Relaxed structures from a DFT study of an adatom of Os on free-standing monolayer 2H-MoTe2

They can include metastable forms and reference structures, such as a clean host or a free molecule. Learned potentials proposed many of the starting structures, and made any amorphous part.

A slab (Mo36OsTe72, charge -1, net moment 1 μB), relaxed in r2SCAN+rVV10:
109
Lattice="21.2375 0 0 -10.6187 18.3922 0 0 0 20" pbc="T T F"
Te 10.615 2.042 7.642
Te 8.842 5.105 7.644
Te 12.387 5.107 7.639
Te -3.536 8.178 7.635
Te 3.538 8.178 7.642
Te 7.077 8.172 7.642
Te 10.616 8.175 7.64
Te 14.158 8.174 7.644
Te -5.304 11.241 7.635
Te -1.764 11.243 7.641
Te 1.775 11.244 7.64
Te 5.312 11.245 7.64
Te 0.007 14.307 7.64
Te -1.767 17.367 7.642
Te 1.776 17.37 7.64
Te 3.51 2.026 7.713
Te 7.059 2.04 7.66
Te 14.172 2.043 7.669
Te 17.703 2.039 7.693
Te -1.768 5.101 7.683
Te 1.763 5.103 7.674
Te 5.296 5.093 7.66
Te 15.932 5.102 7.657
Te 0.001 8.169 7.651
Te 12.384 11.247 7.657
Te 8.855 11.252 7.67
Te -7.085 14.31 7.683
Te -3.543 14.309 7.651
Te 3.56 14.317 7.667
Te 7.097 14.323 7.681
Te 10.617 14.313 7.693
Te -5.318 17.367 7.674
Te 5.333 17.378 7.682
Te -0.012 2.015 7.782
Te -8.878 17.374 7.779
Te 8.928 17.416 7.876
Mo 8.845 3.061 9.438
Mo 12.38 3.07 9.439
Mo 7.074 6.13 9.438
Mo 10.618 6.13 9.433
Mo 14.153 6.129 9.436
Mo -3.552 6.16 9.446
Mo 3.541 6.152 9.447
Mo -5.301 9.201 9.43
Mo -1.77 9.202 9.436
Mo 1.77 9.207 9.437
Mo 5.308 9.202 9.434
Mo 8.848 9.187 9.439
Mo 12.385 9.193 9.437
Mo -7.061 12.236 9.446
Mo -3.534 12.258 9.436
Mo 0.007 12.265 9.434
Mo 3.541 12.255 9.44
Mo -1.761 15.322 9.437
Mo 1.765 15.331 9.44
Mo -3.52 18.383 9.447
Mo 0.004 18.388 9.434
Mo 17.635 0.051 9.523
Mo 1.777 3.105 9.509
Mo 5.302 3.061 9.472
Mo 15.935 3.075 9.473
Mo 19.412 3.088 9.51
Mo 0.004 6.147 9.467
Mo 7.06 12.256 9.452
Mo 10.631 12.264 9.474
Mo 8.861 15.248 9.523
Mo -5.292 15.322 9.467
Mo 5.321 15.334 9.478
Mo 12.381 15.268 9.51
Mo -7.041 18.378 9.509
Mo 3.524 18.378 9.452
Mo 0.106 0.058 9.637
Te 7.086 2.039 11.243
Te 10.615 2.041 11.229
Te 14.142 2.046 11.237
Te 5.309 5.117 11.242
Te 8.847 5.108 11.226
Te 12.383 5.111 11.23
Te 15.918 5.131 11.244
Te -3.542 8.196 11.237
Te 0 8.199 11.241
Te 3.542 8.194 11.235
Te 7.075 8.173 11.229
Te 10.618 8.168 11.23
Te 14.161 8.176 11.222
Te -5.291 11.227 11.237
Te -1.763 11.244 11.228
Te 1.769 11.244 11.233
Te 5.298 11.228 11.241
Te 8.843 11.225 11.237
Te 12.402 11.22 11.244
Te -3.517 14.293 11.241
Te 0.004 14.302 11.233
Te 3.529 14.299 11.238
Te -1.751 17.363 11.235
Te 1.754 17.366 11.242
Te 3.539 2.043 11.29
Te 17.671 2.068 11.32
Te -1.799 5.172 11.261
Te 1.791 5.169 11.27
Te -7.039 14.249 11.261
Te 7.049 14.254 11.285
Te 10.627 14.271 11.32
Te -5.246 17.359 11.27
Te 5.249 17.37 11.285
Te -0.023 2.298 11.44
Te -8.64 17.225 11.439
Te 8.634 17.248 11.451
Os 0.012 0.006 12.365

A slab (Mo36OsTe72, charge -1, net moment 3 μB), relaxed in r2SCAN+rVV10:
109
Lattice="21.2375 0 0 -10.6187 18.3922 0 0 0 20" pbc="T T F"
Te 3.538 2.043 7.592
Te 7.07 2.044 7.576
Te 10.62 2.042 7.56
Te 14.17 2.044 7.575
Te 17.702 2.043 7.591
Te -1.763 5.091 7.598
Te 1.768 5.091 7.598
Te 5.306 5.101 7.577
Te 8.85 5.109 7.556
Te 12.392 5.109 7.555
Te 15.936 5.102 7.576
Te -3.533 8.176 7.559
Te 0.002 8.162 7.576
Te 3.537 8.176 7.559
Te 7.079 8.176 7.56
Te 10.621 8.177 7.555
Te 14.163 8.177 7.56
Te -5.304 11.245 7.559
Te -1.768 11.241 7.564
Te 1.771 11.241 7.563
Te 5.308 11.243 7.558
Te 8.856 11.25 7.576
Te 12.386 11.25 7.576
Te -7.092 14.32 7.599
Te -3.55 14.313 7.576
Te 0.001 14.306 7.563
Te 3.552 14.312 7.575
Te 7.095 14.318 7.597
Te 10.621 14.31 7.592
Te -5.327 17.377 7.599
Te -1.77 17.367 7.559
Te 1.772 17.367 7.558
Te 5.329 17.377 7.597
Te 0.001 1.996 7.704
Te -8.889 17.395 7.703
Te 8.891 17.395 7.704
Mo 10.621 6.132 9.348
Mo 3.573 0.055 9.414
Mo 17.665 0.055 9.413
Mo 1.834 3.068 9.414
Mo 5.305 3.062 9.384
Mo 8.854 3.07 9.353
Mo 12.387 3.07 9.353
Mo 15.936 3.063 9.383
Mo 19.406 3.068 9.414
Mo 0.002 6.133 9.388
Mo 7.086 6.133 9.353
Mo 14.156 6.133 9.353
Mo -3.542 6.151 9.364
Mo 3.546 6.15 9.364
Mo -5.301 9.201 9.352
Mo -1.768 9.2 9.359
Mo 1.773 9.2 9.359
Mo 5.306 9.2 9.352
Mo 8.853 9.192 9.353
Mo 12.389 9.193 9.353
Mo -7.063 12.249 9.364
Mo 7.067 12.248 9.363
Mo -3.536 12.261 9.359
Mo 0.002 12.263 9.356
Mo 3.54 12.26 9.358
Mo 10.621 12.27 9.383
Mo -5.306 15.327 9.388
Mo -1.765 15.327 9.359
Mo 1.769 15.327 9.358
Mo 5.31 15.327 9.386
Mo 8.88 15.272 9.414
Mo 12.359 15.273 9.414
Mo -3.52 18.388 9.364
Mo 0.001 18.387 9.352
Mo 3.522 18.388 9.363
Mo 0.002 0 9.531
Te 10.62 2.043 11.144
Te 8.855 5.112 11.145
Te 12.387 5.112 11.145
Te 7.08 8.176 11.144
Te 10.621 8.171 11.145
Te 14.162 8.176 11.144
Te 7.096 2.046 11.156
Te 14.145 2.046 11.155
Te 3.567 2.06 11.233
Te 17.672 2.06 11.233
Te -1.793 5.144 11.177
Te 1.797 5.145 11.178
Te 5.32 5.122 11.155
Te 15.922 5.122 11.155
Te -3.54 8.188 11.156
Te 0.002 8.189 11.161
Te 3.544 8.188 11.156
Te -5.297 11.232 11.156
Te -1.765 11.242 11.152
Te 1.77 11.242 11.152
Te 5.301 11.231 11.155
Te 8.845 11.227 11.155
Te 12.397 11.228 11.156
Te -7.06 14.268 11.177
Te -3.526 14.3 11.162
Te 0.002 14.304 11.152
Te 3.53 14.299 11.16
Te 7.063 14.266 11.176
Te 10.62 14.276 11.233
Te -5.266 17.376 11.177
Te -1.756 17.367 11.156
Te 1.759 17.367 11.155
Te 5.267 17.376 11.176
Te 0.001 2.246 11.357
Te -8.675 17.271 11.359
Te 8.674 17.27 11.356
Os -0.001 0.001 12.445

A slab (Mo36OsTe72, charge -1, net moment 3 μB), relaxed in HSE06:
109
Lattice="21.0747 0 0 -10.5374 18.2512 0 0 0 20" pbc="T T F"
Te 3.511 2.027 7.59
Te 7.017 2.027 7.577
Te 10.538 2.025 7.562
Te 14.058 2.028 7.58
Te 17.562 2.028 7.593
Te -1.755 5.052 7.597
Te 1.753 5.053 7.595
Te 5.264 5.062 7.577
Te 8.781 5.069 7.558
Te 12.295 5.069 7.559
Te 15.81 5.063 7.579
Te -3.509 8.114 7.56
Te 0 8.096 7.579
Te 3.508 8.114 7.559
Te 7.023 8.113 7.561
Te 10.537 8.113 7.558
Te 14.052 8.113 7.563
Te -5.265 11.156 7.56
Te -1.756 11.153 7.565
Te 1.755 11.154 7.565
Te 5.264 11.156 7.559
Te 8.785 11.161 7.578
Te 12.29 11.161 7.578
Te -7.039 14.206 7.596
Te -3.525 14.202 7.578
Te 0 14.195 7.565
Te 3.524 14.203 7.579
Te 7.037 14.205 7.596
Te 10.537 14.196 7.592
Te -5.284 17.244 7.595
Te -1.756 17.233 7.559
Te 1.756 17.233 7.56
Te 5.284 17.245 7.598
Te -0.002 1.984 7.7
Te -8.821 17.26 7.698
Te 8.818 17.258 7.701
Mo 8.785 3.046 9.348
Mo 12.289 3.046 9.349
Mo 7.03 6.085 9.347
Mo 10.537 6.084 9.344
Mo 14.044 6.086 9.349
Mo -5.262 9.13 9.347
Mo 5.263 9.129 9.346
Mo 8.782 9.12 9.348
Mo 12.292 9.121 9.348
Mo 0 18.244 9.347
Mo 3.553 0.055 9.403
Mo 17.52 0.055 9.408
Mo 5.264 3.038 9.375
Mo 15.81 3.04 9.378
Mo 19.249 3.05 9.407
Mo 1.824 3.05 9.405
Mo -3.517 6.105 9.359
Mo 0 6.08 9.381
Mo 3.517 6.104 9.356
Mo -1.758 9.128 9.353
Mo 1.758 9.128 9.353
Mo -7.009 12.153 9.357
Mo -3.511 12.165 9.353
Mo 0 12.167 9.351
Mo 3.51 12.164 9.353
Mo 7.008 12.153 9.357
Mo 10.538 12.173 9.376
Mo 8.807 15.143 9.406
Mo 12.266 15.148 9.406
Mo -5.271 15.211 9.38
Mo -1.753 15.21 9.353
Mo 1.752 15.21 9.353
Mo 5.27 15.211 9.381
Mo -3.492 18.245 9.356
Mo 3.491 18.244 9.359
Mo -0.001 -0.001 9.52
Te 7.04 2.028 11.141
Te 10.537 2.026 11.132
Te 14.034 2.029 11.142
Te 5.277 5.082 11.14
Te 8.784 5.072 11.133
Te 12.289 5.072 11.134
Te 15.797 5.084 11.143
Te -3.515 8.126 11.144
Te 0 8.122 11.146
Te 3.515 8.125 11.142
Te 7.023 8.113 11.131
Te 10.537 8.108 11.134
Te 14.051 8.114 11.132
Te -5.258 11.145 11.144
Te 5.257 11.144 11.143
Te 8.773 11.14 11.141
Te 12.301 11.14 11.141
Te -1.754 11.155 11.139
Te 1.753 11.155 11.139
Te -3.503 14.19 11.146
Te -0.001 14.192 11.139
Te 3.501 14.189 11.146
Te -1.744 17.233 11.143
Te 1.742 17.232 11.144
Te 3.54 2.043 11.214
Te 17.533 2.045 11.218
Te -1.783 5.105 11.165
Te 1.783 5.104 11.164
Te -7.008 14.156 11.163
Te 7.006 14.153 11.164
Te 10.538 14.162 11.216
Te -5.226 17.243 11.163
Te 5.224 17.242 11.165
Te 0.001 2.23 11.329
Te -8.606 17.137 11.33
Te 8.605 17.134 11.329
Os 0 -0.001 12.442

A slab (Mo36OsTe72, charge -1, net moment 1 μB), relaxed in HSE06:
109
Lattice="21.0747 0 0 -10.5374 18.2512 0 0 0 20" pbc="T T F"
Te 7.007 2.024 7.644
Te 10.534 2.026 7.626
Te 14.062 2.027 7.648
Te 5.257 5.056 7.642
Te 8.775 5.065 7.626
Te 12.293 5.066 7.623
Te 15.812 5.062 7.638
Te -3.509 8.116 7.618
Te 0 8.106 7.634
Te 3.509 8.115 7.622
Te 7.022 8.108 7.625
Te 10.535 8.109 7.622
Te 14.051 8.11 7.625
Te -5.265 11.155 7.618
Te -1.754 11.157 7.623
Te 1.758 11.158 7.623
Te 5.268 11.156 7.622
Te 8.786 11.161 7.647
Te 12.29 11.158 7.639
Te -3.521 14.201 7.638
Te 0.003 14.197 7.624
Te 3.53 14.205 7.647
Te -1.756 17.234 7.625
Te 1.759 17.235 7.624
Te 3.491 2.013 7.685
Te 17.569 2.019 7.671
Te -1.754 5.061 7.658
Te 1.751 5.064 7.653
Te -7.036 14.203 7.662
Te 7.041 14.208 7.661
Te 10.535 14.197 7.668
Te -5.28 17.236 7.656
Te 5.288 17.242 7.66
Te -0.006 1.994 7.761
Te -8.825 17.251 7.779
Te 8.851 17.272 7.831
Mo 5.261 3.039 9.445
Mo 8.779 3.039 9.414
Mo 12.287 3.044 9.414
Mo 15.814 3.048 9.444
Mo -3.521 6.11 9.419
Mo 0.002 6.096 9.439
Mo 3.514 6.106 9.421
Mo 7.022 6.081 9.413
Mo 10.536 6.081 9.408
Mo 14.047 6.082 9.411
Mo -5.261 9.13 9.406
Mo -1.758 9.132 9.411
Mo 1.757 9.134 9.412
Mo 5.265 9.13 9.409
Mo 8.781 9.115 9.413
Mo 12.291 9.119 9.411
Mo -7.007 12.146 9.42
Mo -3.51 12.163 9.412
Mo 0.003 12.17 9.41
Mo 3.513 12.162 9.415
Mo 7.006 12.156 9.424
Mo 10.545 12.167 9.445
Mo -5.262 15.208 9.442
Mo -1.75 15.207 9.414
Mo 1.752 15.212 9.416
Mo 5.278 15.214 9.449
Mo -3.495 18.241 9.423
Mo 0.002 18.246 9.411
Mo 3.496 18.239 9.425
Mo 3.556 0.002 9.481
Mo 17.506 0.042 9.487
Mo 1.778 3.081 9.477
Mo 19.27 3.067 9.476
Mo 8.798 15.13 9.488
Mo 12.278 15.145 9.481
Mo 0.057 0.054 9.618
Te 7.032 2.024 11.209
Te 10.535 2.025 11.197
Te 14.036 2.029 11.205
Te -1.782 5.124 11.228
Te 1.777 5.125 11.234
Te 5.268 5.08 11.209
Te 8.78 5.069 11.196
Te 12.29 5.071 11.197
Te 15.8 5.088 11.208
Te -3.515 8.131 11.203
Te -0.001 8.132 11.206
Te 3.514 8.13 11.203
Te 7.02 8.109 11.196
Te 10.537 8.105 11.197
Te 14.053 8.112 11.191
Te -5.254 11.141 11.205
Te 5.257 11.141 11.208
Te 8.773 11.136 11.204
Te 12.306 11.134 11.208
Te -1.752 11.157 11.197
Te 1.754 11.157 11.2
Te -6.994 14.143 11.23
Te 6.999 14.145 11.243
Te -3.497 14.185 11.207
Te 0.002 14.192 11.201
Te 3.503 14.189 11.206
Te -5.213 17.229 11.239
Te -1.74 17.23 11.205
Te 1.741 17.233 11.208
Te 5.214 17.237 11.245
Te 3.515 2.031 11.259
Te 17.542 2.046 11.277
Te 10.542 14.157 11.284
Te -0.012 2.268 11.389
Te -8.586 17.101 11.397
Te 8.589 17.118 11.4
Os 0.018 0.02 12.382

A slab (Mo36OsTe72, charge -2), relaxed in r2SCAN+rVV10:
109
Lattice="21.2375 0 0 -10.6187 18.3922 0 0 0 20" pbc="T T F"
Te 7.065 2.039 7.635
Te 10.62 2.041 7.621
Te 14.175 2.039 7.636
Te -1.761 5.108 7.641
Te 1.764 5.108 7.64
Te 5.298 5.099 7.635
Te 8.846 5.107 7.621
Te 12.394 5.107 7.62
Te 15.942 5.099 7.634
Te -3.532 8.18 7.615
Te 0.002 8.173 7.629
Te 3.536 8.18 7.616
Te 7.078 8.176 7.621
Te 10.62 8.179 7.62
Te 14.163 8.176 7.621
Te -5.301 11.243 7.614
Te -1.765 11.243 7.617
Te 1.769 11.243 7.617
Te 5.305 11.243 7.615
Te 8.853 11.256 7.635
Te 12.387 11.255 7.634
Te -7.076 14.313 7.641
Te -3.541 14.308 7.629
Te 0.002 14.303 7.617
Te 3.545 14.309 7.63
Te 7.081 14.314 7.64
Te -5.313 17.366 7.639
Te -1.767 17.365 7.616
Te 1.771 17.365 7.615
Te 5.318 17.368 7.639
Te 3.524 2.035 7.664
Te 17.715 2.037 7.66
Te 10.621 14.322 7.658
Te 0.001 2.004 7.755
Te -8.883 17.391 7.755
Te 8.889 17.393 7.757
Mo 5.305 3.063 9.44
Mo 8.851 3.063 9.414
Mo 12.39 3.064 9.414
Mo 15.937 3.063 9.439
Mo 0.003 6.147 9.438
Mo 7.078 6.133 9.414
Mo 10.62 6.131 9.411
Mo 14.162 6.132 9.413
Mo -3.535 6.158 9.419
Mo 3.537 6.157 9.42
Mo -5.3 9.202 9.409
Mo -1.768 9.207 9.414
Mo 1.771 9.208 9.414
Mo 5.304 9.203 9.41
Mo 8.849 9.197 9.413
Mo 12.391 9.197 9.413
Mo -7.054 12.252 9.419
Mo -3.53 12.257 9.414
Mo 0.002 12.263 9.412
Mo 3.534 12.257 9.414
Mo 7.057 12.253 9.419
Mo 10.621 12.27 9.438
Mo -5.295 15.322 9.437
Mo -1.759 15.323 9.414
Mo 1.763 15.324 9.414
Mo 5.301 15.323 9.437
Mo -3.518 18.377 9.42
Mo 0.003 18.384 9.41
Mo 3.522 18.377 9.419
Mo 3.595 0.009 9.466
Mo 17.647 0.013 9.465
Mo 1.805 3.109 9.467
Mo 19.432 3.107 9.466
Mo 8.837 15.274 9.465
Mo 12.404 15.274 9.465
Mo 0.004 0.003 9.559
Te 7.086 2.038 11.212
Te 10.62 2.039 11.202
Te 14.155 2.038 11.211
Te 5.307 5.118 11.212
Te 8.849 5.109 11.202
Te 12.391 5.109 11.203
Te 15.933 5.118 11.211
Te -1.785 5.159 11.237
Te 1.788 5.159 11.239
Te -3.538 8.192 11.212
Te 0.001 8.195 11.215
Te 3.541 8.193 11.211
Te 7.076 8.178 11.202
Te 10.62 8.176 11.203
Te 14.164 8.177 11.201
Te -5.294 11.232 11.212
Te -1.764 11.244 11.209
Te 1.768 11.244 11.21
Te 5.297 11.233 11.212
Te 8.842 11.239 11.21
Te 12.399 11.239 11.211
Te -7.045 14.267 11.236
Te -3.522 14.297 11.214
Te 0.002 14.302 11.21
Te 3.527 14.298 11.213
Te 7.05 14.269 11.237
Te -5.258 17.361 11.239
Te -1.754 17.363 11.211
Te 1.758 17.363 11.212
Te 5.263 17.363 11.238
Te 3.544 2.046 11.261
Te 17.695 2.047 11.263
Te 10.621 14.299 11.264
Te 0.001 2.245 11.39
Te -8.676 17.27 11.388
Te 8.682 17.273 11.386
Os 0.004 0.003 12.386

A slab (Mo36OsTe72, charge -2, net moment 2 μB), relaxed in r2SCAN+rVV10:
109
Lattice="21.2375 0 0 -10.6187 18.3922 0 0 0 20" pbc="T T F"
Te 10.616 2.043 7.641
Te 8.841 5.105 7.643
Te 12.388 5.108 7.639
Te -3.536 8.178 7.636
Te 3.538 8.176 7.641
Te 7.077 8.172 7.641
Te 10.617 8.175 7.64
Te 14.159 8.175 7.64
Te -5.304 11.241 7.636
Te -1.766 11.242 7.641
Te 1.775 11.243 7.641
Te 5.313 11.245 7.643
Te -3.544 14.309 7.649
Te 0.006 14.307 7.641
Te -1.768 17.368 7.64
Te 1.776 17.371 7.642
Te 3.513 2.029 7.701
Te 7.058 2.041 7.659
Te 14.173 2.046 7.669
Te 17.704 2.043 7.686
Te -1.768 5.1 7.681
Te 1.762 5.099 7.675
Te 5.296 5.092 7.66
Te 15.932 5.103 7.656
Te 0.001 8.168 7.651
Te 12.386 11.247 7.655
Te 8.858 11.253 7.669
Te -7.085 14.312 7.68
Te 3.56 14.317 7.664
Te 7.097 14.323 7.679
Te 10.62 14.313 7.686
Te -5.32 17.368 7.674
Te 5.333 17.378 7.68
Te -0.011 2.014 7.784
Te -8.878 17.376 7.781
Te 8.92 17.414 7.874
Mo 10.621 -0.001 9.43
Mo 8.846 3.062 9.434
Mo 12.379 3.069 9.435
Mo 3.54 6.149 9.444
Mo 7.074 6.131 9.435
Mo 10.617 6.13 9.429
Mo 14.153 6.134 9.433
Mo -3.549 6.158 9.443
Mo -5.304 9.199 9.427
Mo -1.769 9.2 9.433
Mo 1.769 9.202 9.434
Mo 5.31 9.198 9.431
Mo 8.847 9.187 9.435
Mo 12.389 9.192 9.433
Mo -7.061 12.24 9.442
Mo -3.535 12.261 9.432
Mo 0.005 12.264 9.431
Mo 3.54 12.26 9.437
Mo 7.064 12.258 9.448
Mo -1.764 15.323 9.434
Mo 1.769 15.329 9.437
Mo -3.523 18.384 9.443
Mo 3.528 18.382 9.448
Mo 3.578 0.001 9.504
Mo 17.632 0.064 9.518
Mo 1.79 3.097 9.505
Mo 5.297 3.057 9.468
Mo 15.941 3.075 9.469
Mo 19.408 3.087 9.507
Mo 0.002 6.145 9.464
Mo 10.635 12.269 9.469
Mo 8.869 15.241 9.517
Mo -5.294 15.321 9.463
Mo 5.319 15.333 9.473
Mo 12.38 15.267 9.505
Mo 0.096 0.053 9.634
Te 7.086 2.039 11.236
Te 10.615 2.042 11.223
Te 14.144 2.048 11.23
Te 5.309 5.116 11.235
Te 8.847 5.108 11.221
Te 12.383 5.112 11.223
Te 15.918 5.131 11.237
Te -3.542 8.195 11.231
Te 0 8.197 11.236
Te 3.543 8.192 11.229
Te 7.076 8.173 11.224
Te 10.618 8.169 11.223
Te 14.161 8.177 11.219
Te -5.293 11.227 11.23
Te -1.764 11.243 11.222
Te 1.769 11.244 11.226
Te 5.3 11.229 11.232
Te 8.846 11.227 11.23
Te 12.403 11.221 11.238
Te -3.519 14.294 11.236
Te 0.003 14.302 11.226
Te 3.529 14.3 11.234
Te -1.752 17.364 11.229
Te 1.755 17.368 11.233
Te 3.543 2.045 11.293
Te 17.672 2.071 11.319
Te -1.798 5.17 11.257
Te 1.791 5.164 11.263
Te -7.04 14.251 11.255
Te 7.051 14.256 11.277
Te 10.63 14.271 11.317
Te -5.25 17.36 11.262
Te 5.251 17.371 11.277
Te -0.021 2.292 11.432
Te -8.643 17.229 11.429
Te 8.636 17.25 11.435
Os 0.01 0.004 12.364

A slab (Mo36OsTe72, charge -2, net moment 4 μB), relaxed in r2SCAN+rVV10:
109
Lattice="21.2375 0 0 -10.6187 18.3922 0 0 0 20" pbc="T T F"
Te 3.527 2.036 7.61
Te 7.065 2.042 7.591
Te 10.621 2.04 7.576
Te 14.176 2.052 7.595
Te 17.694 2.094 7.559
Te -1.763 5.1 7.614
Te 1.762 5.085 7.611
Te 5.301 5.098 7.591
Te 8.847 5.107 7.573
Te 12.392 5.112 7.569
Te 15.933 5.122 7.583
Te -3.531 8.182 7.569
Te 0 8.164 7.585
Te 3.534 8.172 7.576
Te 7.078 8.178 7.575
Te 10.623 8.176 7.569
Te 14.169 8.18 7.57
Te -5.298 11.243 7.569
Te -1.769 11.24 7.577
Te 1.765 11.236 7.58
Te 5.305 11.245 7.577
Te 12.402 11.237 7.583
Te 8.867 11.251 7.595
Te -7.084 14.315 7.615
Te -3.549 14.311 7.586
Te -0.006 14.303 7.58
Te 3.527 14.298 7.571
Te 7.087 14.32 7.627
Te 10.662 14.277 7.558
Te -5.334 17.375 7.612
Te -1.775 17.367 7.577
Te 1.772 17.364 7.578
Te 5.325 17.37 7.626
Te -0.016 1.985 7.716
Te -8.908 17.386 7.716
Te 8.835 17.362 7.767
Mo 3.56 0.043 9.427
Mo 14.134 0.003 9.376
Mo 17.613 0.183 9.423
Mo 1.818 3.062 9.426
Mo 5.3 3.06 9.397
Mo 8.851 3.066 9.368
Mo 12.386 3.076 9.366
Mo 15.952 3.096 9.392
Mo 19.39 3.072 9.422
Mo 0.004 6.142 9.399
Mo 3.541 6.142 9.378
Mo 7.081 6.132 9.367
Mo 10.622 6.132 9.361
Mo 14.156 6.144 9.365
Mo -3.546 6.163 9.375
Mo -5.296 9.204 9.364
Mo -1.768 9.2 9.372
Mo 1.765 9.195 9.373
Mo 5.303 9.196 9.366
Mo 8.858 9.188 9.366
Mo 12.399 9.187 9.365
Mo -7.054 12.239 9.375
Mo 7.07 12.238 9.376
Mo -3.536 12.261 9.372
Mo -0.006 12.258 9.37
Mo 3.525 12.264 9.373
Mo 10.658 12.268 9.392
Mo 8.968 15.16 9.423
Mo -5.298 15.325 9.399
Mo -1.774 15.323 9.373
Mo 1.765 15.312 9.374
Mo 5.248 15.292 9.401
Mo 12.354 15.257 9.422
Mo -3.529 18.387 9.378
Mo -0.003 18.386 9.366
Mo 10.611 18.389 9.542
Te 7.09 2.044 11.169
Te 10.623 2.042 11.156
Te 3.554 2.053 11.241
Te 14.155 2.055 11.159
Te -1.793 5.149 11.181
Te 1.789 5.138 11.189
Te 5.315 5.119 11.169
Te 8.853 5.111 11.155
Te 12.388 5.115 11.157
Te 15.92 5.141 11.169
Te -3.538 8.193 11.17
Te -0.001 8.189 11.177
Te 3.541 8.184 11.167
Te 7.08 8.178 11.155
Te 10.624 8.171 11.157
Te 14.168 8.18 11.158
Te -5.292 11.231 11.17
Te -1.769 11.24 11.166
Te 1.763 11.237 11.164
Te 5.3 11.234 11.165
Te 8.858 11.231 11.159
Te 12.413 11.216 11.169
Te -7.056 14.265 11.181
Te -3.528 14.297 11.177
Te -0.006 14.3 11.165
Te 3.505 14.285 11.195
Te 7.057 14.269 11.174
Te -5.276 17.372 11.19
Te -1.761 17.367 11.167
Te 1.76 17.365 11.165
Te 5.267 17.369 11.175
Te 17.665 2.113 11.282
Te 10.663 14.241 11.284
Te 8.652 17.256 11.276
Te -0.018 2.229 11.37
Te -8.698 17.263 11.371
Os 10.575 18.368 12.442

A slab (Mo36OsTe72, charge -2), relaxed in HSE06:
109
Lattice="21.0747 0 0 -10.5374 18.2512 0 0 0 20" pbc="T T F"
Te 7.011 2.023 7.631
Te 10.538 2.025 7.617
Te 14.064 2.023 7.632
Te -1.75 5.066 7.637
Te 1.751 5.066 7.636
Te 5.258 5.06 7.631
Te 8.778 5.068 7.617
Te 12.298 5.068 7.617
Te 15.817 5.06 7.631
Te -3.507 8.116 7.61
Te 0.001 8.106 7.624
Te 3.508 8.116 7.611
Te 7.023 8.113 7.617
Te 10.538 8.116 7.616
Te 14.052 8.113 7.617
Te -5.262 11.156 7.61
Te -1.753 11.155 7.612
Te 1.755 11.155 7.611
Te 5.263 11.156 7.611
Te 8.785 11.168 7.632
Te 12.291 11.168 7.631
Te -7.026 14.204 7.638
Te -3.517 14.198 7.625
Te 0.001 14.193 7.611
Te 3.518 14.199 7.626
Te 7.027 14.203 7.637
Te -5.275 17.234 7.637
Te -1.754 17.231 7.612
Te 1.756 17.231 7.611
Te 5.276 17.234 7.637
Te 3.498 2.02 7.658
Te 17.576 2.02 7.656
Te 10.537 14.21 7.655
Te 0 1.987 7.751
Te -8.818 17.258 7.751
Te 8.819 17.259 7.753
Mo 5.265 3.039 9.428
Mo 8.783 3.04 9.403
Mo 12.292 3.041 9.403
Mo 15.812 3.039 9.428
Mo -3.51 6.109 9.408
Mo 0.001 6.096 9.425
Mo 3.51 6.108 9.408
Mo 7.025 6.085 9.402
Mo 10.538 6.084 9.399
Mo 14.051 6.085 9.402
Mo -5.261 9.13 9.398
Mo -1.756 9.134 9.401
Mo 1.757 9.135 9.401
Mo 5.263 9.13 9.398
Mo 8.78 9.125 9.402
Mo 12.295 9.125 9.402
Mo -7.001 12.157 9.408
Mo -3.505 12.162 9.401
Mo 0.001 12.168 9.399
Mo 3.506 12.162 9.401
Mo 7.002 12.158 9.408
Mo 10.538 12.174 9.428
Mo -5.258 15.204 9.426
Mo -1.748 15.205 9.401
Mo 1.748 15.206 9.402
Mo 5.26 15.205 9.426
Mo -3.492 18.237 9.408
Mo 0.001 18.243 9.399
Mo 3.493 18.236 9.409
Mo 3.564 0.013 9.454
Mo 17.509 0.016 9.454
Mo 1.795 3.083 9.454
Mo 19.278 3.08 9.454
Mo 8.77 15.154 9.454
Mo 12.304 15.157 9.454
Mo 0.002 0.002 9.554
Te 3.517 2.03 11.243
Te 7.032 2.021 11.193
Te 10.538 2.023 11.184
Te 14.044 2.021 11.193
Te 17.558 2.031 11.246
Te -1.772 5.115 11.218
Te 1.773 5.115 11.219
Te 5.266 5.078 11.193
Te 8.781 5.07 11.184
Te 12.294 5.07 11.185
Te 15.809 5.079 11.193
Te -3.511 8.128 11.192
Te 0 8.129 11.193
Te 3.512 8.128 11.192
Te 7.021 8.114 11.183
Te 10.538 8.112 11.185
Te 14.055 8.114 11.183
Te -5.254 11.146 11.193
Te 5.255 11.146 11.193
Te -1.751 11.156 11.188
Te 1.752 11.156 11.189
Te 8.773 11.151 11.192
Te 12.303 11.151 11.192
Te -6.995 14.159 11.218
Te -3.498 14.187 11.194
Te 0.001 14.19 11.189
Te 3.499 14.187 11.193
Te 6.996 14.159 11.219
Te 10.538 14.189 11.246
Te -5.222 17.23 11.219
Te -1.742 17.229 11.192
Te 1.743 17.229 11.193
Te 5.223 17.23 11.22
Te 0.001 2.222 11.364
Te -8.616 17.141 11.367
Te 8.617 17.141 11.363
Os 0 0.002 12.39
